Relaxed point defects in Zn2Sn3O8 (P63mc)

Each is one defect in a periodic cell, named by the atoms that it adds and removes. Nearby atoms may have rearranged, and its site needn't be the most stable one. Unless it was free, the lattice is the bulk crystal's, which may come from another functional.

One interstitial Sn atom (O48Sn19Zn12, charge +3, atomic moments summing to 0.8 μB), loosely relaxed in r2SCAN:
79
Lattice="-9.3734 -5.4117 0 0 -10.8235 0 -6.2489 0 9.3104" pbc="T T T"
O -4.971 -2.843 0.247
O -9.383 -10.699 0.326
O -3.107 -10.593 0.324
O -4.604 -8.203 0.342
O -1.347 -2.793 0.296
O -7.774 -13.7 0.403
O -1.731 -8.259 0.385
O -8.009 -8.201 0.423
O -3.177 -5.45 0.394
O -6.407 -5.275 0.382
O -6.316 -10.837 0.455
Sn -3.174 -1.827 0.496
O -9.412 -5.424 0.698
Sn -4.747 -4.594 1.424
Sn -1.604 -4.612 1.432
Sn -6.365 -12.619 1.488
Sn -7.838 -9.975 1.548
Sn -4.799 -9.904 1.495
Sn -3.184 -7.202 1.492
Sn -1.606 -9.883 1.698
Sn -9.356 -7.266 1.695
Sn -7.856 -4.509 1.737
O -4.553 -11.854 2.217
O -3.167 -3.431 2.16
O -1.759 -1.024 2.342
O -11.031 -11.73 2.51
O -4.703 -6.291 2.505
O -7.852 -11.752 2.561
O -9.469 -9.106 2.641
O -6.303 -9.069 2.568
O -3.226 -9.021 2.644
O -6.221 -3.598 2.633
O -9.437 -14.472 2.681
O -7.883 -6.309 2.672
Zn -6.233 -7.201 3.397
Zn -9.492 -12.606 3.451
Zn -3.142 -1.91 3.565
Zn -12.483 -14.403 4.695
Zn -9.488 -9.064 4.695
Zn -6.273 -3.696 4.687
O -4.836 -8.032 4.945
O -9.457 -11.024 5.016
O -6.29 -10.887 4.985
O -7.786 -8.06 4.955
O -11.16 -8.049 5.016
O -12.502 -5.584 4.954
O -6.288 -5.643 4.999
O -7.975 -2.713 5.034
O -4.559 -2.691 4.953
O -10.799 -13.447 5.073
O -9.441 -5.426 5.143
O -12.511 -10.846 5.161
Sn -6.304 -9.042 5.915
Sn -7.861 -11.779 6.022
Sn -4.713 -0.934 5.984
Sn -12.518 -9.093 6.24
Sn -10.94 -6.325 6.224
Sn -7.89 -6.322 6.168
Sn -4.705 -6.311 6.185
Sn -11.011 -11.754 6.28
Sn -9.423 -3.672 6.257
O -7.724 -10.005 7.15
O -4.834 -9.99 7.122
O -12.591 -12.666 7.202
O -14.12 -9.919 7.164
O -10.942 -9.941 7.215
O -9.4 -7.263 7.173
O -6.298 -7.301 7.203
O -12.583 -7.217 7.244
O -7.843 -4.55 7.198
O -11.023 -4.548 7.204
O -6.255 -1.69 7.188
O -9.374 -12.638 7.372
Zn -12.61 -14.477 8.064
Zn -9.371 -9.027 8.079
Zn -6.274 -3.635 8.071
Zn -6.258 -10.8 8.204
Zn -6.301 -7.255 9.245
Zn -12.57 -7.235 9.294

O in place of one Zn atom (O49Sn18Zn11, charge +2), loosely relaxed in r2SCAN:
78
Lattice="-9.3734 -5.4117 0 0 -10.8235 0 -6.2489 0 9.3104" pbc="T T T"
O -4.771 -2.847 0.245
O -7.622 -13.64 0.295
O -3.217 -10.697 0.303
O -4.517 -8.246 0.341
O -7.965 -8.107 0.311
O -6.176 -5.277 0.255
O -1.375 -2.786 0.348
O -9.345 -10.706 0.443
O -3.08 -5.446 0.414
O -6.383 -10.88 0.53
O -1.637 -8.203 0.457
O -9.386 -5.277 0.532
Sn -6.138 -12.697 1.379
Sn -1.679 -9.982 1.425
Sn -7.822 -9.797 1.438
Sn -7.698 -4.575 1.389
Sn -4.609 -4.567 1.443
Sn -4.762 -9.947 1.524
Sn -3.123 -7.193 1.536
Sn -9.386 -7.145 1.53
Sn -1.593 -4.521 1.535
O -4.757 -11.743 2.493
O -6.302 -9.05 2.516
O -10.94 -6.256 2.51
O -7.828 -6.252 2.501
O -4.716 -6.332 2.466
O -6.205 -3.635 2.536
O -3.14 -3.585 2.466
O -9.118 -14.108 2.569
O -7.969 -12.099 2.554
O -11.041 -11.663 2.592
O -3.148 -9.058 2.598
O -9.358 -8.988 2.603
O -8.958 -12.862 3.111
Zn -3.16 -1.808 3.437
Zn -6.263 -7.197 3.466
Zn -6.209 -3.641 4.622
Zn -9.379 -8.982 4.686
Zn -3.166 -9.027 4.674
O -10.86 -13.508 5.042
O -9.361 -10.902 5.042
O -11.109 -8.023 4.959
O -7.662 -8.005 4.991
O -4.864 -8.021 4.992
O -12.524 -5.592 4.967
O -6.26 -5.586 4.994
O -4.559 -2.609 4.977
O -12.555 -10.801 5.061
O -6.277 -10.802 5.084
O -9.372 -5.406 5.073
O -7.867 -2.665 5.072
Sn -10.972 -11.711 6.028
Sn -7.823 -11.668 6.147
Sn -12.525 -9.045 6.142
Sn -10.92 -6.303 6.125
Sn -9.402 -3.626 6.129
Sn -4.735 -0.877 6.14
Sn -6.266 -9.036 6.171
Sn -7.852 -6.282 6.168
Sn -4.673 -6.285 6.171
O -14.071 -15.33 7.145
O -11.008 -9.953 7.142
O -9.39 -7.225 7.137
O -12.495 -12.571 7.15
O -9.382 -12.622 7.208
O -14.091 -9.899 7.166
O -7.792 -9.904 7.217
O -12.511 -7.217 7.224
O -10.907 -4.557 7.161
O -7.834 -4.493 7.16
O -6.277 -1.734 7.174
O -6.262 -7.198 7.268
Zn -12.457 -14.413 7.912
Zn -9.455 -9.049 7.968
Zn -6.28 -3.543 7.997
Zn -12.432 -7.231 9.232
Zn -9.338 -1.842 9.207
Zn -15.585 -12.646 9.269

O in place of one Zn atom (O49Sn18Zn11, charge -2), loosely relaxed in r2SCAN:
78
Lattice="-9.3734 -5.4117 0 0 -10.8235 0 -6.2489 0 9.3104" pbc="T T T"
O -7.498 -13.732 0.293
O -4.608 -8.266 0.341
O -1.92 -8.342 0.314
O -6.247 -5.304 0.336
O -6.164 -10.847 0.412
O -3.149 -10.773 0.353
O -7.924 -8.141 0.352
O -9.394 -5.463 0.409
O -1.403 -2.877 0.362
O -4.771 -2.84 0.357
O -3.221 -5.433 0.469
O -0.517 -5.872 0.582
Sn -6.263 -12.63 1.444
Sn -7.722 -9.937 1.445
Sn -7.864 -4.529 1.448
Sn -4.695 -9.992 1.527
Sn -1.549 -9.958 1.454
Sn -9.372 -7.214 1.503
Sn -3.161 -7.238 1.474
Sn -4.711 -4.571 1.541
Sn -1.681 -4.583 1.596
O -9.396 -14.47 2.478
O -4.745 -11.768 2.529
O -7.786 -11.704 2.465
O -6.242 -9.06 2.512
O -4.732 -6.373 2.501
O -10.931 -6.336 2.484
O -7.851 -6.297 2.508
O -9.359 -9.091 2.552
O -3.152 -9.091 2.626
O -6.26 -3.639 2.616
O -3.175 -3.641 2.563
O -11.157 -11.763 2.685
Zn -9.423 -12.602 3.178
Zn -6.284 -7.235 3.421
Zn -3.147 -1.79 3.372
Zn -9.334 -9.031 4.634
Zn -6.221 -3.625 4.646
Zn -3.127 -9.009 4.65
O -9.366 -11.005 4.925
O -11.044 -8.025 4.942
O -4.515 -2.596 4.948
O -10.775 -13.462 4.963
O -7.928 -13.45 4.956
O -7.659 -8.038 4.974
O -4.813 -8.037 5.005
O -12.477 -5.589 4.965
O -6.245 -5.579 4.997
O -12.5 -10.842 5.076
O -6.221 -10.799 5.076
O -9.338 -5.434 5.084
Sn -10.948 -11.721 6.102
Sn -7.774 -11.708 6.08
Sn -12.45 -9.045 6.084
Sn -10.89 -6.292 6.135
Sn -9.359 -3.638 6.097
Sn -4.696 -0.886 6.13
Sn -6.231 -9.034 6.199
Sn -7.808 -6.313 6.212
Sn -4.666 -6.296 6.211
O -14.02 -9.841 7.042
O -14.038 -15.364 7.141
O -12.457 -12.609 7.142
O -10.891 -9.92 7.083
O -7.816 -9.95 7.106
O -9.386 -7.212 7.141
O -10.929 -4.497 7.11
O -7.831 -4.49 7.137
O -6.247 -1.786 7.116
O -9.349 -12.631 7.206
O -12.473 -7.219 7.214
O -6.239 -7.226 7.192
Zn -6.258 -3.562 8.002
Zn -12.492 -14.427 8.089
Zn -9.356 -9.03 8.086
O -15.098 -10.556 9.163
Zn -12.477 -7.227 9.291
Zn -9.349 -1.881 9.274

O in place of one Zn atom (O49Sn18Zn11, charge +1, atomic moments summing to 0.9 μB), loosely relaxed in r2SCAN:
78
Lattice="-9.3734 -5.4117 0 0 -10.8235 0 -6.2489 0 9.3104" pbc="T T T"
O -7.63 -13.637 0.294
O -3.207 -10.685 0.312
O -4.537 -8.239 0.346
O -7.964 -8.123 0.326
O -6.194 -5.267 0.262
O -4.789 -2.836 0.256
O -9.355 -10.694 0.423
O -1.665 -8.196 0.42
O -3.106 -5.433 0.407
O -1.388 -2.779 0.354
O -6.375 -10.873 0.526
O -9.389 -5.285 0.526
Sn -6.162 -12.69 1.398
Sn -1.662 -9.95 1.433
Sn -7.716 -4.559 1.405
Sn -4.762 -9.94 1.522
Sn -7.838 -9.827 1.452
Sn -3.131 -7.183 1.53
Sn -9.392 -7.149 1.525
Sn -4.622 -4.557 1.456
Sn -1.6 -4.527 1.528
O -9.143 -14.142 2.532
O -7.952 -12.075 2.528
O -4.753 -11.739 2.485
O -6.313 -9.065 2.522
O -7.835 -6.255 2.495
O -4.734 -6.33 2.459
O -10.936 -6.238 2.509
O -6.208 -3.634 2.548
O -3.144 -3.571 2.456
O -11.065 -11.654 2.574
O -3.152 -9.05 2.597
O -9.366 -8.988 2.605
O -9.018 -12.836 3.03
Zn -3.155 -1.802 3.434
Zn -6.268 -7.197 3.464
Zn -9.372 -8.993 4.694
Zn -3.148 -9.022 4.679
Zn -6.223 -3.628 4.65
O -10.848 -13.512 5.043
O -9.351 -10.905 5.048
O -11.101 -8.022 4.959
O -7.656 -8.008 4.993
O -4.857 -8.025 4.987
O -12.516 -5.593 4.966
O -6.255 -5.589 5.001
O -4.548 -2.61 4.981
O -12.547 -10.804 5.061
O -6.256 -10.81 5.082
O -9.357 -5.419 5.075
O -7.85 -2.673 5.111
Sn -10.958 -11.719 6.027
Sn -7.802 -11.702 6.135
Sn -12.515 -9.048 6.141
Sn -10.91 -6.299 6.126
Sn -9.368 -3.627 6.125
Sn -6.26 -9.047 6.164
Sn -7.844 -6.289 6.185
Sn -4.664 -6.29 6.169
Sn -4.721 -0.878 6.153
O -14.055 -15.322 7.139
O -12.489 -12.575 7.148
O -11.003 -9.96 7.14
O -9.39 -7.241 7.133
O -9.381 -12.62 7.224
O -14.08 -9.902 7.162
O -7.785 -9.92 7.197
O -12.497 -7.218 7.23
O -10.897 -4.552 7.15
O -7.845 -4.532 7.204
O -6.245 -1.711 7.209
O -6.251 -7.211 7.269
Zn -12.445 -14.415 7.922
Zn -9.444 -9.066 7.958
Zn -6.284 -3.544 7.977
Zn -12.453 -7.225 9.242
Zn -9.347 -1.833 9.217
Zn -6.225 -7.229 9.274

O in place of one Zn atom (O49Sn18Zn11, charge -1, atomic moments summing to 0.9 μB), loosely relaxed in r2SCAN:
78
Lattice="-9.3734 -5.4117 0 0 -10.8235 0 -6.2489 0 9.3104" pbc="T T T"
O -0.695 -5.746 0.149
O -7.504 -13.746 0.273
O -7.986 -8.259 0.329
O -1.912 -8.334 0.305
O -6.247 -5.342 0.338
O -3.158 -10.769 0.353
O -4.617 -8.259 0.352
O -9.4 -5.484 0.404
O -1.403 -2.909 0.357
O -4.782 -2.844 0.356
O -6.214 -10.821 0.453
O -3.196 -5.421 0.491
Sn -6.278 -12.645 1.436
Sn -1.554 -9.964 1.448
Sn -7.859 -4.548 1.431
Sn -4.686 -9.982 1.529
Sn -9.391 -7.228 1.498
Sn -3.156 -7.245 1.477
Sn -4.731 -4.574 1.535
Sn -7.701 -9.926 1.573
Sn -1.71 -4.542 1.636
O -9.389 -14.506 2.469
O -4.768 -11.764 2.518
O -7.832 -11.736 2.451
O -10.948 -6.353 2.469
O -4.684 -6.358 2.524
O -7.838 -6.344 2.464
O -11.017 -11.756 2.557
O -9.382 -9.129 2.555
O -3.139 -9.082 2.627
O -6.208 -9.034 2.553
O -6.271 -3.65 2.612
O -3.214 -3.626 2.581
Zn -9.392 -12.685 3.297
Zn -6.256 -7.199 3.447
Zn -3.17 -1.774 3.387
Zn -12.487 -14.411 4.65
Zn -6.234 -3.619 4.634
Zn -9.333 -9.014 4.703
O -9.369 -10.991 4.943
O -10.759 -13.441 4.965
O -7.94 -13.432 4.956
O -11.049 -8.019 4.954
O -7.657 -8.023 4.971
O -4.801 -8.029 4.997
O -12.468 -5.582 4.961
O -6.235 -5.571 4.987
O -4.527 -2.597 4.965
O -12.49 -10.828 5.088
O -6.229 -10.789 5.074
O -9.327 -5.412 5.106
Sn -10.939 -11.706 6.128
Sn -7.777 -11.693 6.094
Sn -12.46 -9.034 6.099
Sn -10.89 -6.283 6.142
Sn -9.348 -3.625 6.13
Sn -4.69 -0.868 6.119
Sn -6.228 -9.019 6.192
Sn -7.796 -6.299 6.213
Sn -4.657 -6.299 6.197
O -14.037 -15.351 7.129
O -14.024 -9.86 7.085
O -10.9 -9.904 7.099
O -7.814 -9.929 7.103
O -9.377 -7.196 7.146
O -10.921 -4.489 7.122
O -7.782 -4.466 7.14
O -6.239 -1.747 7.12
O -12.453 -12.594 7.151
O -9.343 -12.623 7.225
O -12.485 -7.215 7.219
O -6.227 -7.215 7.178
Zn -6.195 -3.515 7.967
Zn -12.502 -14.421 8.069
Zn -9.349 -9.017 8.078
O -15.035 -10.841 9.234
Zn -12.514 -7.269 9.285
Zn -9.365 -1.877 9.282

O in place of one Sn atom (O49Sn17Zn12, charge -2), loosely relaxed in r2SCAN:
78
Lattice="-9.3734 -5.4117 0 0 -10.8235 0 -6.2489 0 9.3104" pbc="T T T"
O -7.64 -13.625 0.277
O -9.38 -10.632 0.309
O -3.111 -10.626 0.32
O -7.948 -8.194 0.331
O -4.524 -8.204 0.29
O -1.703 -8.188 0.322
O -6.255 -5.249 0.325
O -4.853 -2.786 0.313
O -1.404 -2.783 0.33
O -6.265 -10.8 0.445
O -9.391 -5.403 0.412
O -3.148 -5.399 0.412
Sn -6.268 -12.585 1.486
Sn -7.801 -9.932 1.503
Sn -4.723 -9.924 1.471
Sn -1.525 -9.92 1.524
Sn -9.383 -7.175 1.469
Sn -3.132 -7.171 1.484
Sn -7.849 -4.514 1.477
Sn -4.667 -4.519 1.494
Sn -1.597 -4.505 1.468
O -9.358 -14.388 2.435
O -10.957 -11.699 2.435
O -7.851 -11.745 2.428
O -4.722 -6.332 2.442
O -3.132 -3.578 2.448
O -4.702 -11.706 2.46
O -6.25 -9.009 2.483
O -10.934 -6.302 2.493
O -7.844 -6.295 2.473
O -9.379 -8.995 2.571
O -3.146 -9.012 2.561
O -6.246 -3.608 2.568
Zn -6.293 -7.203 3.399
Zn -3.149 -1.78 3.391
Zn -9.51 -12.531 3.587
Zn -9.312 -9.08 4.648
Zn -12.413 -14.439 4.65
Zn -6.226 -3.617 4.665
O -10.725 -13.617 4.841
O -9.187 -10.951 4.856
O -6.282 -5.613 4.918
O -3.305 -5.311 4.86
O -4.521 -2.573 4.912
O -11.015 -8.087 5.025
O -4.753 -8.053 5.018
O -7.612 -8.024 4.978
O -12.474 -5.619 4.972
O -7.897 -2.648 4.957
O -6.203 -10.794 5.107
O -9.37 -5.457 5.113
Sn -12.498 -9.133 6.013
Sn -4.596 -6.247 6.019
Sn -7.842 -11.706 6.127
Sn -9.404 -3.574 6.123
Sn -4.696 -0.892 6.148
Sn -6.211 -9.043 6.166
Sn -10.893 -6.32 6.165
Sn -7.82 -6.301 6.158
O -4.764 -4.455 7.033
O -13.998 -15.311 7.148
O -11.265 -11.545 7.114
O -7.841 -4.548 7.138
O -6.217 -1.753 7.14
O -7.784 -9.899 7.155
O -12.474 -7.265 7.218
O -9.36 -7.264 7.159
O -6.192 -7.201 7.229
O -10.944 -4.522 7.151
O -9.08 -12.787 7.309
O -12.545 -12.286 7.435
O -11.265 -10.106 7.429
Zn -6.299 -3.577 7.982
Zn -12.447 -14.414 8.069
Zn -9.275 -9.026 8.115
Zn -9.396 -12.606 9.183
Zn -15.596 -12.599 9.296
Zn -12.501 -7.226 9.255

O in place of one Sn atom (O49Sn17Zn12, charge -4), loosely relaxed in r2SCAN:
78
Lattice="-9.3734 -5.4117 0 0 -10.8235 0 -6.2489 0 9.3104" pbc="T T T"
O -7.643 -13.659 0.267
O -9.399 -10.659 0.302
O -7.967 -8.22 0.338
O -6.258 -5.266 0.321
O -4.834 -2.8 0.315
O -1.429 -2.784 0.348
O -6.235 -10.821 0.423
O -3.114 -10.659 0.392
O -4.583 -8.163 0.443
O -1.729 -8.203 0.36
O -3.152 -5.435 0.443
O -9.416 -5.434 0.454
Sn -6.241 -12.616 1.451
Sn -7.817 -9.975 1.503
Sn -4.724 -9.936 1.527
Sn -9.396 -7.207 1.506
Sn -7.845 -4.543 1.463
Sn -4.672 -4.528 1.494
Sn -1.603 -4.517 1.475
Sn -1.552 -9.933 1.59
Sn -3.154 -7.191 1.574
O -7.854 -11.823 2.325
O -9.337 -14.407 2.415
O -3.139 -3.586 2.446
O -10.957 -11.705 2.458
O -4.714 -11.74 2.496
O -6.302 -9.071 2.506
O -10.926 -6.318 2.542
O -7.827 -6.323 2.476
O -4.739 -6.297 2.49
O -9.397 -9.025 2.571
O -3.153 -9.021 2.611
O -6.252 -3.626 2.565
Zn -6.29 -7.241 3.441
Zn -9.467 -12.607 3.538
Zn -3.148 -1.803 3.458
O -8.966 -11.007 4.593
O -10.65 -13.701 4.747
Zn -6.199 -3.65 4.677
Zn -9.428 -9.15 4.818
O -3.435 -5.278 4.834
O -4.967 -8.063 4.869
O -11.126 -7.963 4.944
O -7.722 -8.043 5.021
O -6.288 -5.61 4.995
O -12.527 -5.52 5.047
O -7.875 -2.698 4.988
O -4.528 -2.616 4.975
Zn -12.447 -14.229 5.054
O -6.227 -10.844 5.101
O -9.372 -5.447 5.117
Sn -7.889 -11.711 6.113
Sn -12.409 -9.192 6.059
Sn -6.259 -9.073 6.137
Sn -4.561 -6.331 6.075
Sn -9.41 -3.582 6.137
Sn -10.93 -6.29 6.163
Sn -7.84 -6.293 6.177
Sn -4.736 -0.924 6.162
O -10.437 -10.226 6.291
O -12.6 -12.983 6.818
O -6.268 -1.807 7.145
O -14.135 -15.396 7.199
O -13.999 -9.981 7.174
O -7.773 -9.934 7.184
O -12.52 -7.216 7.237
O -9.379 -7.184 7.185
O -10.914 -4.543 7.198
O -7.837 -4.534 7.178
O -9.198 -12.737 7.28
O -6.256 -7.238 7.252
O -11.038 -9.53 7.557
Zn -12.532 -14.473 8.029
Zn -6.234 -3.624 7.959
Zn -9.227 -8.952 8.11
Zn -9.385 -12.602 9.177
Zn -12.512 -7.25 9.239
Zn -15.61 -12.645 9.297

O in place of one Sn atom (O49Sn17Zn12, charge -1, atomic moments summing to 0.9 μB), loosely relaxed in r2SCAN:
78
Lattice="-9.3734 -5.4117 0 0 -10.8235 0 -6.2489 0 9.3104" pbc="T T T"
O -7.624 -13.627 0.247
O -9.38 -10.628 0.302
O -3.103 -10.62 0.313
O -7.945 -8.198 0.322
O -4.511 -8.206 0.275
O -1.685 -8.171 0.343
O -6.249 -5.271 0.343
O -4.851 -2.799 0.308
O -1.398 -2.793 0.348
O -6.245 -10.802 0.412
O -9.387 -5.403 0.417
O -3.144 -5.395 0.435
Sn -6.265 -12.592 1.474
Sn -7.798 -9.934 1.488
Sn -4.708 -9.917 1.469
Sn -1.517 -9.915 1.533
Sn -9.376 -7.181 1.471
Sn -3.127 -7.17 1.503
Sn -7.85 -4.508 1.48
Sn -4.662 -4.52 1.521
Sn -1.585 -4.508 1.494
O -9.351 -14.384 2.444
O -7.839 -11.743 2.412
O -4.706 -11.701 2.449
O -10.954 -11.698 2.458
O -6.244 -9.012 2.467
O -10.929 -6.3 2.493
O -7.847 -6.291 2.476
O -4.72 -6.336 2.461
O -3.128 -3.567 2.466
O -9.363 -8.994 2.577
O -3.142 -9.012 2.569
O -6.253 -3.604 2.563
Zn -6.313 -7.207 3.364
Zn -3.152 -1.742 3.352
Zn -9.522 -12.532 3.618
Zn -9.297 -9.085 4.643
Zn -6.298 -3.578 4.63
Zn -12.406 -14.439 4.657
O -10.74 -13.6 4.884
O -9.209 -10.951 4.891
O -6.318 -5.575 4.892
O -3.287 -5.322 4.879
O -4.576 -2.553 4.876
O -7.937 -13.449 4.965
O -11.021 -8.113 5.048
O -7.603 -8.014 4.977
O -4.738 -8.038 5.046
O -12.481 -5.629 4.97
O -6.223 -10.778 5.112
O -9.39 -5.45 5.113
Sn -12.579 -9.08 5.939
Sn -4.671 -6.21 5.962
Sn -7.841 -6.295 6.144
Sn -9.416 -3.57 6.146
Sn -4.715 -0.878 6.134
Sn -7.859 -11.697 6.151
Sn -6.206 -9.028 6.174
Sn -10.903 -6.335 6.161
O -4.745 -4.462 7.045
O -13.999 -15.32 7.147
O -11.247 -11.573 7.118
O -7.84 -4.541 7.128
O -6.225 -1.763 7.125
O -7.767 -9.883 7.174
O -12.495 -7.3 7.199
O -9.359 -7.263 7.152
O -6.174 -7.167 7.214
O -10.94 -4.557 7.17
O -9.087 -12.786 7.345
O -12.432 -12.238 7.347
O -11.254 -10.24 7.336
Zn -6.314 -3.576 7.993
Zn -12.443 -14.586 8.141
Zn -9.177 -8.96 8.164
Zn -9.368 -12.629 9.229
Zn -12.5 -7.246 9.244
Zn -15.581 -12.585 9.3

O in place of one Sn atom (O49Sn17Zn12, charge -3, atomic moments summing to 0.9 μB), loosely relaxed in r2SCAN:
78
Lattice="-9.3734 -5.4117 0 0 -10.8235 0 -6.2489 0 9.3104" pbc="T T T"
O -7.651 -13.608 0.286
O -9.389 -10.62 0.277
O -7.966 -8.188 0.298
O -6.259 -5.236 0.291
O -4.848 -2.758 0.325
O -1.437 -2.749 0.335
O -6.238 -10.79 0.433
O -3.1 -10.602 0.387
O -4.545 -8.169 0.358
O -1.711 -8.172 0.36
O -9.424 -5.387 0.444
O -3.152 -5.396 0.425
Sn -1.602 -4.479 1.449
Sn -6.266 -12.584 1.481
Sn -7.814 -9.925 1.469
Sn -4.71 -9.896 1.536
Sn -9.394 -7.172 1.462
Sn -3.146 -7.162 1.542
Sn -7.845 -4.509 1.457
Sn -4.672 -4.488 1.478
Sn -1.544 -9.891 1.615
O -9.325 -14.376 2.427
O -10.948 -11.665 2.43
O -7.852 -11.729 2.398
O -7.823 -6.299 2.443
O -4.719 -11.701 2.489
O -9.383 -8.991 2.549
O -6.295 -9.012 2.464
O -10.909 -6.294 2.54
O -4.73 -6.271 2.457
O -3.135 -3.57 2.457
O -3.153 -8.977 2.611
O -6.254 -3.606 2.557
Zn -6.277 -7.203 3.432
Zn -3.137 -1.76 3.394
Zn -9.508 -12.531 3.579
Zn -9.348 -9.087 4.634
Zn -6.252 -3.651 4.642
O -10.648 -13.715 4.727
O -9.193 -10.955 4.831
O -4.961 -8.063 4.841
O -12.611 -10.764 4.911
O -7.892 -2.657 4.948
O -4.541 -2.619 4.913
Zn -12.442 -14.242 5.032
O -11.046 -8.062 4.98
O -7.688 -8.026 4.985
O -12.496 -5.588 5.005
O -6.231 -5.6 4.986
O -6.244 -10.844 5.076
O -9.34 -5.468 5.105
Sn -12.501 -9.132 5.997
Sn -7.861 -11.727 6.116
Sn -6.243 -9.064 6.12
Sn -4.505 -6.359 6.076
Sn -10.893 -6.325 6.14
Sn -9.406 -3.588 6.12
Sn -4.72 -0.924 6.12
Sn -7.798 -6.299 6.166
O -12.621 -13.098 6.802
O -13.985 -9.981 7.147
O -7.818 -4.528 7.138
O -6.235 -1.825 7.107
O -14.13 -15.426 7.168
O -7.771 -9.934 7.151
O -12.491 -7.285 7.203
O -9.352 -7.221 7.168
O -6.234 -7.24 7.24
O -10.9 -4.579 7.168
O -9.163 -12.759 7.272
O -10.898 -9.723 7.283
O -11.215 -11.01 7.585
Zn -6.232 -3.627 7.949
Zn -12.516 -14.522 8.048
Zn -9.163 -8.954 8.135
Zn -9.432 -12.54 9.145
Zn -12.497 -7.234 9.235
Zn -6.239 -7.2 9.287

O in place of one Sn atom (O49Sn17Zn12, charge +1, atomic moments summing to 0.8 μB), loosely relaxed in r2SCAN:
78
Lattice="-9.3734 -5.4117 0 0 -10.8235 0 -6.2489 0 9.3104" pbc="T T T"
Zn -9.375 -12.627 0.031
O -7.64 -13.631 0.282
O -9.374 -10.638 0.289
O -3.134 -10.641 0.327
O -7.968 -8.205 0.303
O -4.539 -8.195 0.332
O -1.729 -8.197 0.321
O -4.854 -2.824 0.343
O -1.433 -2.797 0.345
O -6.255 -10.831 0.409
O -9.38 -5.403 0.426
O -6.251 -5.276 0.379
O -3.155 -5.411 0.452
Sn -6.261 -12.603 1.491
Sn -7.796 -9.934 1.475
Sn -4.719 -9.941 1.488
Sn -1.551 -9.939 1.498
Sn -9.395 -7.186 1.477
Sn -3.135 -7.183 1.522
Sn -7.857 -4.525 1.521
Sn -1.592 -4.523 1.487
Sn -4.665 -4.529 1.557
O -9.391 -14.398 2.454
O -10.923 -11.724 2.46
O -7.848 -11.728 2.455
O -4.717 -11.726 2.489
O -6.259 -9.033 2.478
O -10.934 -6.304 2.494
O -7.853 -6.313 2.498
O -9.367 -9.011 2.571
O -3.145 -9.024 2.586
O -4.67 -6.31 2.567
O -3.12 -3.658 2.56
O -6.275 -3.603 2.602
Zn -6.297 -7.226 3.355
Zn -3.134 -1.799 3.365
Zn -9.408 -12.611 3.463
Zn -3.136 -9.056 4.628
Zn -9.334 -8.95 4.609
Zn -6.297 -3.533 4.659
O -10.779 -13.58 4.829
O -9.229 -10.91 4.831
O -11.059 -8.016 4.944
O -6.259 -5.538 4.948
O -7.996 -13.387 4.967
O -7.618 -7.995 4.981
O -4.799 -8.039 5.036
O -12.519 -5.613 4.959
O -4.498 -2.685 4.974
O -6.275 -10.846 5.128
O -9.382 -5.357 5.106
O -12.286 -11.094 5.196
Sn -12.404 -9.054 6.124
Sn -10.915 -6.27 6.123
Sn -7.854 -6.27 6.135
Sn -4.763 -6.285 6.102
Sn -4.714 -0.92 6.131
O -11.487 -11.837 6.199
Sn -7.838 -11.713 6.248
Sn -6.243 -9.067 6.163
Sn -9.4 -3.555 6.203
O -10.71 -9.79 6.988
O -14.034 -15.35 7.136
O -12.381 -12.441 7.063
O -13.939 -9.958 7.095
O -9.383 -7.196 7.127
O -10.968 -4.491 7.13
O -7.791 -4.499 7.119
O -6.223 -1.836 7.125
O -7.796 -9.897 7.167
O -12.473 -7.234 7.226
O -9.257 -12.686 7.303
O -6.236 -7.206 7.251
Zn -9.293 -8.949 8.12
Zn -6.252 -3.605 8.063
Zn -12.483 -14.635 8.181
Zn -9.406 -12.617 9.241
Zn -12.506 -7.238 9.28

Zn in place of one O atom (O47Sn18Zn13, charge +2), loosely relaxed in r2SCAN:
78
Lattice="-9.3734 -5.4117 0 0 -10.8235 0 -6.2489 0 9.3104" pbc="T T T"
O -7.67 -13.619 0.34
O -3.116 -10.657 0.34
O -9.365 -10.642 0.335
O -7.96 -8.196 0.336
O -4.535 -8.216 0.336
O -1.702 -8.219 0.326
O -6.264 -5.238 0.321
O -4.848 -2.789 0.336
O -1.406 -2.776 0.326
O -3.125 -5.41 0.409
O -6.251 -10.826 0.45
Sn -6.244 -12.591 1.52
Sn -7.783 -9.945 1.519
Sn -4.724 -9.936 1.518
Sn -1.564 -9.924 1.539
Sn -9.37 -7.215 1.535
Sn -3.133 -7.176 1.483
Sn -7.814 -4.511 1.534
Sn -4.65 -4.523 1.484
Sn -1.593 -4.534 1.484
O -9.376 -14.474 2.491
O -10.944 -11.731 2.473
O -7.817 -11.737 2.509
O -4.677 -11.724 2.51
O -6.258 -9.012 2.509
O -10.899 -6.295 2.492
O -7.841 -6.295 2.488
O -4.689 -6.306 2.474
O -3.118 -3.612 2.476
O -9.384 -9.014 2.599
O -3.117 -9.013 2.599
O -6.249 -3.622 2.599
Zn -9.401 -12.626 3.388
Zn -6.232 -7.195 3.391
Zn -3.112 -1.829 3.388
Zn -12.44 -14.387 4.643
Zn -9.434 -8.991 4.641
Zn -6.24 -3.677 4.641
O -10.732 -13.416 4.969
O -9.365 -10.952 5.005
O -7.704 -8.057 5.01
O -4.801 -8.055 5.004
O -11.129 -7.999 4.972
O -6.251 -5.64 4.973
O -12.497 -5.533 5.002
O -7.914 -2.641 5.004
O -4.575 -2.636 5.003
O -12.495 -10.822 5.1
O -6.247 -10.821 5.061
O -9.369 -5.411 5.106
Sn -7.799 -11.724 6.071
Sn -6.252 -9.025 6.072
Sn -4.689 -0.893 6.067
Sn -10.962 -11.703 6.167
Sn -12.498 -9.053 6.167
Sn -10.905 -6.29 6.172
Sn -7.843 -6.3 6.175
Sn -4.652 -6.296 6.167
Sn -9.364 -3.641 6.171
O -12.494 -12.643 7.139
O -14.071 -9.912 7.142
O -10.92 -9.911 7.142
O -9.376 -7.233 7.15
O -10.947 -4.493 7.143
O -7.788 -4.5 7.146
O -9.352 -12.613 7.24
O -12.516 -7.201 7.239
O -6.246 -7.236 7.242
O -14.209 -15.416 7.292
O -7.657 -10.013 7.294
O -6.24 -1.628 7.293
Zn -12.482 -14.414 8.089
Zn -9.389 -9.018 8.09
Zn -6.237 -3.625 8.09
Zn -6.24 -10.823 8.563
Zn -12.482 -7.222 9.301
Zn -6.25 -7.198 9.304
Zn -9.388 -1.815 9.302
